Relaxed crystal structures

Ba2OsO6 (P-3m1), relaxed in PBE:
{"group": "P-3m1", "cell": {"a": 5.729, "c": 4.652}, "sites": [["Ba", "2d", "1/3", "2/3", 0.7199], ["Os", "1a", 0, 0, 0], ["O", "6i", 0.1555, 0.311, 0.2263]]}
